Relaxed structures from a DFT study of Al(N(CH3)2)(acac) adsorbed on Al/Ir-terminated IrAl(110)

They can include metastable forms and reference structures, such as a clean host or a free molecule. Learned potentials proposed many of the starting structures, and made any amorphous part.

A slab (Al57C7H13Ir56NO2), relaxed in rev-vdW-DF2 with the first 56 atoms held:
136
Lattice="14.7277 0 0 -4.9092 12.1497 0 0 0 25" pbc="T T F"
Al 3.682 0 6
Al 11.046 0 6
Ir 1.227 0.868 6
Ir 8.591 0.868 6
Al 6.137 1.736 6
Al 13.5 1.736 6
Ir 3.682 2.603 6
Ir 11.046 2.603 6
Al 1.227 3.471 6
Al 8.591 3.471 6
Ir -1.227 4.339 6
Ir 6.137 4.339 6
Al 3.682 5.207 6
Al 11.046 5.207 6
Ir 1.227 6.075 6
Ir 8.591 6.075 6
Al -1.227 6.943 6
Al 6.137 6.943 6
Ir 3.682 7.811 6
Ir 11.046 7.811 6
Al 1.227 8.678 6
Al 8.591 8.678 6
Ir -1.227 9.546 6
Ir 6.137 9.546 6
Al -3.682 10.414 6
Al 3.682 10.414 6
Ir 1.227 11.282 6
Ir 8.591 11.282 6
Al 0 0 8.126
Al 7.364 0 8.126
Ir 4.909 0.868 8.126
Ir 12.273 0.868 8.126
Al 2.455 1.736 8.126
Al 9.819 1.736 8.126
Ir 0 2.603 8.126
Ir 7.364 2.603 8.126
Al 4.909 3.471 8.126
Al 12.273 3.471 8.126
Ir 2.455 4.339 8.126
Ir 9.819 4.339 8.126
Al 0 5.207 8.126
Al 7.364 5.207 8.126
Ir -2.455 6.075 8.126
Ir 4.909 6.075 8.126
Al 2.455 6.943 8.126
Al 9.819 6.943 8.126
Ir 0 7.811 8.126
Ir 7.364 7.811 8.126
Al -2.455 8.678 8.126
Al 4.909 8.678 8.126
Ir 2.455 9.546 8.126
Ir 9.819 9.546 8.126
Al 0 10.414 8.126
Al 7.364 10.414 8.126
Ir -2.455 11.282 8.126
Ir 4.909 11.282 8.126
Ir 1.228 0.873 10.192
Ir 8.591 0.863 10.194
Ir 3.68 2.605 10.195
Ir 11.037 2.603 10.178
Al 8.569 3.459 10.243
Ir 6.141 4.345 10.208
Ir -1.246 4.376 10.214
Ir 1.226 6.079 10.197
Ir 8.595 6.074 10.232
Ir 3.684 7.805 10.196
Ir 11.065 7.785 10.229
Ir -1.222 9.541 10.195
Ir 6.145 9.518 10.196
Al -3.664 10.43 10.239
Ir 1.227 11.279 10.194
Ir 8.587 11.286 10.182
Al 3.684 0.001 10.265
Al 6.13 1.731 10.261
Al 13.499 1.738 10.261
Al 1.226 3.476 10.26
Al 3.677 5.203 10.261
Al 11.054 5.213 10.306
Al -1.227 6.944 10.316
Al 6.145 6.935 10.289
Al 1.234 8.679 10.259
Al 8.585 8.68 10.29
Al 3.685 10.41 10.267
Al 6.134 12.143 10.257
Ir 9.861 9.644 12.233
Ir 4.904 0.863 12.27
Ir 12.27 0.852 12.265
Ir 0.001 2.62 12.261
Ir 7.357 2.585 12.258
Ir 2.45 4.33 12.275
Ir 9.82 4.295 12.29
Ir 4.888 6.051 12.266
Ir 0.039 7.839 12.286
Ir 2.448 9.543 12.274
Ir -2.449 11.299 12.274
Ir 4.906 11.293 12.27
Al 12.256 3.416 12.411
Al 9.798 7.061 12.44
Ir 7.324 7.85 12.372
Al -2.415 8.705 12.446
Al 0.011 0.053 12.522
Al 2.452 1.736 12.521
Al 9.824 1.734 12.522
Al 4.898 3.451 12.483
Al 0.026 5.223 12.463
Ir 12.266 6.05 12.46
Al 2.466 6.938 12.518
Al 4.883 8.688 12.482
Al 0 10.434 12.524
Al 7.363 10.427 12.457
Al 2.449 12.14 12.502
Al 7.373 5.165 12.65
O 9.473 6.993 14.293
C 8.018 7.213 14.36
Al 10.215 5.318 14.466
N 12.032 5.853 14.742
C 7.328 5.945 14.832
H 12.718 3.832 14.944
H 6.242 6.056 14.913
H -3.143 7.908 15.094
H 8.353 9.241 15.075
H -0.765 5.07 15.245
H -1.422 7.456 15.329
C -1.836 4.832 15.373
C 7.799 8.338 15.371
H 7.147 2.925 15.537
C -2.466 7.127 15.463
H 6.732 8.584 15.461
C 7.872 4.918 15.606
O 9.168 4.724 15.795
H 5.935 4.101 16.13
C 6.999 3.834 16.151
H 8.169 8.003 16.359
H 12.678 4.78 16.457
H -2.657 6.986 16.544
H 7.308 3.586 17.176

A slab (Al57C7H13Ir56NO2), relaxed in rev-vdW-DF2 with the first 56 atoms held:
136
Lattice="14.7277 0 0 -4.9092 12.1497 0 0 0 25" pbc="T T F"
Al 3.682 0 6
Al 11.046 0 6
Ir 1.227 0.868 6
Ir 8.591 0.868 6
Al 6.137 1.736 6
Al 13.5 1.736 6
Ir 3.682 2.603 6
Ir 11.046 2.603 6
Al 1.227 3.471 6
Al 8.591 3.471 6
Ir -1.227 4.339 6
Ir 6.137 4.339 6
Al 3.682 5.207 6
Al 11.046 5.207 6
Ir 1.227 6.075 6
Ir 8.591 6.075 6
Al -1.227 6.943 6
Al 6.137 6.943 6
Ir 3.682 7.811 6
Ir 11.046 7.811 6
Al 1.227 8.678 6
Al 8.591 8.678 6
Ir -1.227 9.546 6
Ir 6.137 9.546 6
Al -3.682 10.414 6
Al 3.682 10.414 6
Ir 1.227 11.282 6
Ir 8.591 11.282 6
Al 0 0 8.126
Al 7.364 0 8.126
Ir 4.909 0.868 8.126
Ir 12.273 0.868 8.126
Al 2.455 1.736 8.126
Al 9.819 1.736 8.126
Ir 0 2.603 8.126
Ir 7.364 2.603 8.126
Al 4.909 3.471 8.126
Al 12.273 3.471 8.126
Ir 2.455 4.339 8.126
Ir 9.819 4.339 8.126
Al 0 5.207 8.126
Al 7.364 5.207 8.126
Ir -2.455 6.075 8.126
Ir 4.909 6.075 8.126
Al 2.455 6.943 8.126
Al 9.819 6.943 8.126
Ir 0 7.811 8.126
Ir 7.364 7.811 8.126
Al -2.455 8.678 8.126
Al 4.909 8.678 8.126
Ir 2.455 9.546 8.126
Ir 9.819 9.546 8.126
Al 0 10.414 8.126
Al 7.364 10.414 8.126
Ir -2.455 11.282 8.126
Ir 4.909 11.282 8.126
Ir 1.239 0.87 10.207
Ir 8.579 0.902 10.209
Ir 11.042 2.604 10.202
Ir -1.229 4.329 10.197
Ir 6.148 4.331 10.213
Ir 1.223 6.061 10.187
Ir 8.598 6.067 10.194
Al 6.154 6.963 10.239
Ir 3.678 7.82 10.18
Ir 11.047 7.803 10.192
Ir -1.228 9.538 10.192
Ir 6.143 9.553 10.191
Al -3.692 10.407 10.25
Ir 1.207 11.303 10.203
Ir 8.593 11.285 10.195
Al 11.044 0.007 10.254
Al 6.131 1.725 10.323
Al 13.5 1.73 10.27
Ir 3.693 2.578 10.257
Al 1.221 3.459 10.263
Al 8.587 3.463 10.307
Al 3.674 5.224 10.258
Al 11.046 5.199 10.262
Al -1.229 6.932 10.261
Al 1.225 8.667 10.259
Al 8.596 8.68 10.267
Al 3.685 10.42 10.264
Al -1.231 12.147 10.285
Ir 4.925 6.188 12.228
Ir -2.487 11.246 12.249
Ir 12.261 0.854 12.271
Ir 0.005 2.587 12.276
Al 4.911 3.608 12.334
Ir 9.835 4.342 12.289
Ir 2.433 4.365 12.302
Ir 12.272 6.053 12.269
Ir -0.008 7.779 12.272
Ir 7.373 7.816 12.271
Ir 2.468 9.506 12.265
Ir 9.826 9.541 12.272
Ir 4.951 11.283 12.269
Ir 7.299 2.521 12.429
Al 7.41 5.221 12.437
Al 2.542 12.066 12.435
Ir 4.991 0.661 12.467
Al 9.81 1.742 12.522
Al 12.285 3.45 12.507
Al -0.009 5.193 12.518
Al 2.442 6.928 12.507
Al 9.826 6.957 12.515
Al -2.463 8.642 12.504
Al 4.932 8.727 12.532
Al 0.005 10.309 12.463
Al 7.391 10.403 12.528
Al 9.802 12.14 12.499
Al 2.442 1.724 12.649
O 5.14 3.693 14.182
C 6.212 2.713 14.346
C 4.209 0.974 14.523
C 5.592 1.361 14.486
O 3.119 1.894 14.476
Al 3.324 3.732 14.55
H 6.259 0.635 14.966
H -2.01 11.455 14.958
H 7.518 4.105 15.367
H -0.295 11.17 15.383
C -1.094 11.925 15.352
C 7.071 3.115 15.531
H 7.886 2.393 15.681
H 4.446 5.929 15.977
N 2.922 4.477 16.14
H 2.829 6.603 16.332
H 3.608 0.119 16.381
H 6.452 3.154 16.446
H 1.231 3.258 16.465
C 3.509 5.747 16.527
H 0.908 5.009 16.611
C 1.659 4.214 16.804
H 3.745 5.76 17.609
H 1.794 4.153 17.901

A slab (Al57C7H13Ir56NO2), relaxed in rev-vdW-DF2 with the first 56 atoms held:
136
Lattice="14.7277 0 0 -4.9092 12.1497 0 0 0 25" pbc="T T F"
Al 3.682 0 6
Al 11.046 0 6
Ir 1.227 0.868 6
Ir 8.591 0.868 6
Al 6.137 1.736 6
Al 13.5 1.736 6
Ir 3.682 2.603 6
Ir 11.046 2.603 6
Al 1.227 3.471 6
Al 8.591 3.471 6
Ir -1.227 4.339 6
Ir 6.137 4.339 6
Al 3.682 5.207 6
Al 11.046 5.207 6
Ir 1.227 6.075 6
Ir 8.591 6.075 6
Al -1.227 6.943 6
Al 6.137 6.943 6
Ir 3.682 7.811 6
Ir 11.046 7.811 6
Al 1.227 8.678 6
Al 8.591 8.678 6
Ir -1.227 9.546 6
Ir 6.137 9.546 6
Al -3.682 10.414 6
Al 3.682 10.414 6
Ir 1.227 11.282 6
Ir 8.591 11.282 6
Al 0 0 8.126
Al 7.364 0 8.126
Ir 4.909 0.868 8.126
Ir 12.273 0.868 8.126
Al 2.455 1.736 8.126
Al 9.819 1.736 8.126
Ir 0 2.603 8.126
Ir 7.364 2.603 8.126
Al 4.909 3.471 8.126
Al 12.273 3.471 8.126
Ir 2.455 4.339 8.126
Ir 9.819 4.339 8.126
Al 0 5.207 8.126
Al 7.364 5.207 8.126
Ir -2.455 6.075 8.126
Ir 4.909 6.075 8.126
Al 2.455 6.943 8.126
Al 9.819 6.943 8.126
Ir 0 7.811 8.126
Ir 7.364 7.811 8.126
Al -2.455 8.678 8.126
Al 4.909 8.678 8.126
Ir 2.455 9.546 8.126
Ir 9.819 9.546 8.126
Al 0 10.414 8.126
Al 7.364 10.414 8.126
Ir -2.455 11.282 8.126
Ir 4.909 11.282 8.126
Ir 1.224 0.869 10.195
Ir 8.595 0.869 10.197
Ir 3.684 2.596 10.195
Ir 11.046 2.603 10.197
Ir -1.228 4.34 10.197
Ir 6.131 4.341 10.198
Ir 1.215 6.09 10.194
Ir 8.584 6.072 10.197
Ir 3.681 7.811 10.2
Ir 11.046 7.81 10.196
Ir -1.216 9.53 10.194
Ir 6.14 9.545 10.196
Ir 1.235 11.285 10.2
Ir 8.596 11.28 10.195
Al 11.05 -0.001 10.269
Al 6.138 1.737 10.271
Al 13.5 1.736 10.271
Al 1.229 3.473 10.267
Al 8.588 3.471 10.267
Al 3.674 5.205 10.268
Al 11.039 5.206 10.262
Al -1.248 6.947 10.271
Al 6.132 6.941 10.272
Al 1.242 8.691 10.257
Al 8.595 8.677 10.268
Al -3.671 10.402 10.273
Al 3.692 10.418 10.267
Al -1.229 12.14 10.265
Ir 4.91 0.86 12.274
Ir 12.273 0.862 12.276
Ir 0.002 2.609 12.278
Ir 7.367 2.608 12.276
Ir 2.455 4.335 12.275
Ir 9.813 4.337 12.273
Ir 4.894 6.069 12.278
Ir 12.254 6.081 12.267
Ir -0.006 7.809 12.313
Ir 7.363 7.811 12.274
Ir 9.836 9.536 12.278
Ir 2.474 9.555 12.267
Ir -2.452 11.26 12.27
Ir 4.919 11.284 12.279
Al 0.002 -0.001 12.487
Al 7.373 0.01 12.497
Al 2.455 1.722 12.492
Al 9.82 1.736 12.51
Al 4.907 3.463 12.505
Al 12.27 3.47 12.495
Al 0.007 5.213 12.467
Al 7.356 5.209 12.505
Al 2.43 6.934 12.506
Al 9.813 6.948 12.475
Al 4.919 8.675 12.494
Al -0.015 10.397 12.456
Al 7.379 10.41 12.503
Al -2.482 8.691 12.936
Al -0.392 7.86 14.692
N -2.186 8.502 14.973
H 11.745 6.529 15.096
H 1.585 4.12 15.332
H -1.644 10.544 15.25
H 3.247 9.859 15.424
H 10.592 7.825 15.52
O -0.07 6.315 15.629
C 11.646 7.504 15.602
O 0.726 8.891 15.711
C -2.296 9.784 15.706
H -3.333 10.159 15.657
C 1.131 6.049 16.051
C 1.869 8.413 16.098
C 2.119 7.035 16.213
C 1.423 4.612 16.313
C 2.927 9.422 16.389
H 3.108 6.717 16.538
H -2.834 7.375 16.67
H 0.552 4.125 16.773
H -2.009 9.657 16.764
H 2.321 4.468 16.925
H 3.801 8.989 16.89
H 2.508 10.245 16.986

A slab (Al57C7H13Ir56NO2), relaxed in rev-vdW-DF2 with the first 56 atoms held:
136
Lattice="14.7277 0 0 -4.9092 12.1497 0 0 0 25" pbc="T T F"
Al 3.682 0 6
Al 11.046 0 6
Ir 1.227 0.868 6
Ir 8.591 0.868 6
Al 6.137 1.736 6
Al 13.5 1.736 6
Ir 3.682 2.603 6
Ir 11.046 2.603 6
Al 1.227 3.471 6
Al 8.591 3.471 6
Ir -1.227 4.339 6
Ir 6.137 4.339 6
Al 3.682 5.207 6
Al 11.046 5.207 6
Ir 1.227 6.075 6
Ir 8.591 6.075 6
Al -1.227 6.943 6
Al 6.137 6.943 6
Ir 3.682 7.811 6
Ir 11.046 7.811 6
Al 1.227 8.678 6
Al 8.591 8.678 6
Ir -1.227 9.546 6
Ir 6.137 9.546 6
Al -3.682 10.414 6
Al 3.682 10.414 6
Ir 1.227 11.282 6
Ir 8.591 11.282 6
Al 0 0 8.126
Al 7.364 0 8.126
Ir 4.909 0.868 8.126
Ir 12.273 0.868 8.126
Al 2.455 1.736 8.126
Al 9.819 1.736 8.126
Ir 0 2.603 8.126
Ir 7.364 2.603 8.126
Al 4.909 3.471 8.126
Al 12.273 3.471 8.126
Ir 2.455 4.339 8.126
Ir 9.819 4.339 8.126
Al 0 5.207 8.126
Al 7.364 5.207 8.126
Ir -2.455 6.075 8.126
Ir 4.909 6.075 8.126
Al 2.455 6.943 8.126
Al 9.819 6.943 8.126
Ir 0 7.811 8.126
Ir 7.364 7.811 8.126
Al -2.455 8.678 8.126
Al 4.909 8.678 8.126
Ir 2.455 9.546 8.126
Ir 9.819 9.546 8.126
Al 0 10.414 8.126
Al 7.364 10.414 8.126
Ir -2.455 11.282 8.126
Ir 4.909 11.282 8.126
Ir 1.196 0.906 10.237
Ir 8.589 0.869 10.196
Ir 3.677 2.619 10.178
Ir 11.041 2.597 10.191
Ir -1.201 4.302 10.248
Ir 6.133 4.34 10.194
Al 3.697 5.241 10.233
Ir 1.231 6.059 10.198
Ir 8.588 6.074 10.194
Ir 3.683 7.816 10.196
Ir 11.044 7.818 10.187
Ir 6.144 9.55 10.196
Ir -1.226 9.551 10.191
Ir 1.231 11.277 10.193
Ir 8.589 11.284 10.195
Al 3.682 0.003 10.263
Al 6.132 1.733 10.262
Al 13.498 1.731 10.313
Al 1.208 3.467 10.308
Al 8.581 3.468 10.264
Al 11.038 5.209 10.253
Al -1.216 6.943 10.262
Al 6.141 6.95 10.263
Al 1.238 8.665 10.268
Al 8.594 8.677 10.266
Al -3.678 10.416 10.265
Al 3.683 10.414 10.269
Al 6.129 12.145 10.258
Ir 12.262 6.074 12.243
Ir 12.229 0.834 12.284
Ir 4.927 0.86 12.27
Ir 7.346 2.602 12.272
Ir 9.798 4.34 12.264
Ir 2.507 4.373 12.265
Ir 4.903 6.095 12.254
Ir 0.022 7.811 12.263
Ir 7.37 7.811 12.272
Ir 2.462 9.531 12.277
Ir 9.823 9.531 12.275
Ir -2.462 11.29 12.269
Ir 4.913 11.286 12.275
Al 2.518 1.758 12.395
Al 12.211 3.461 12.387
Al 9.793 12.1 12.431
Al 9.783 1.733 12.514
Ir -0.022 2.612 12.504
Al 4.907 3.465 12.497
Al 7.348 5.206 12.495
Al 9.816 6.939 12.505
Al -2.44 8.679 12.485
Al 4.907 8.685 12.487
Al -0.001 10.416 12.485
Al 7.357 10.389 12.522
Al 2.462 12.135 12.508
Al -0.014 5.28 12.626
Al 2.464 6.992 12.917
C -0.479 3.468 14.503
O 0.127 4.751 14.597
Al 1.976 4.787 14.566
C 0.324 2.285 14.822
H 12.254 4.308 14.803
H -0.261 1.383 15.015
N 2.41 6.595 14.996
H 12.379 2.544 15.136
H 4.504 6.21 15.082
C 12.902 3.509 15.201
H 0.411 7.276 15.258
H 3.058 0.79 15.428
C 1.575 2.303 15.496
C 3.737 6.789 15.623
H 4.03 7.852 15.584
O 2.276 3.389 15.673
C 1.4 7.396 15.724
H 1.669 8.466 15.68
H 1.476 0.203 16.003
C 2.172 1.049 16.038
H 13.085 3.747 16.264
H 3.722 6.471 16.681
H 1.341 7.088 16.783
H 2.526 1.216 17.066
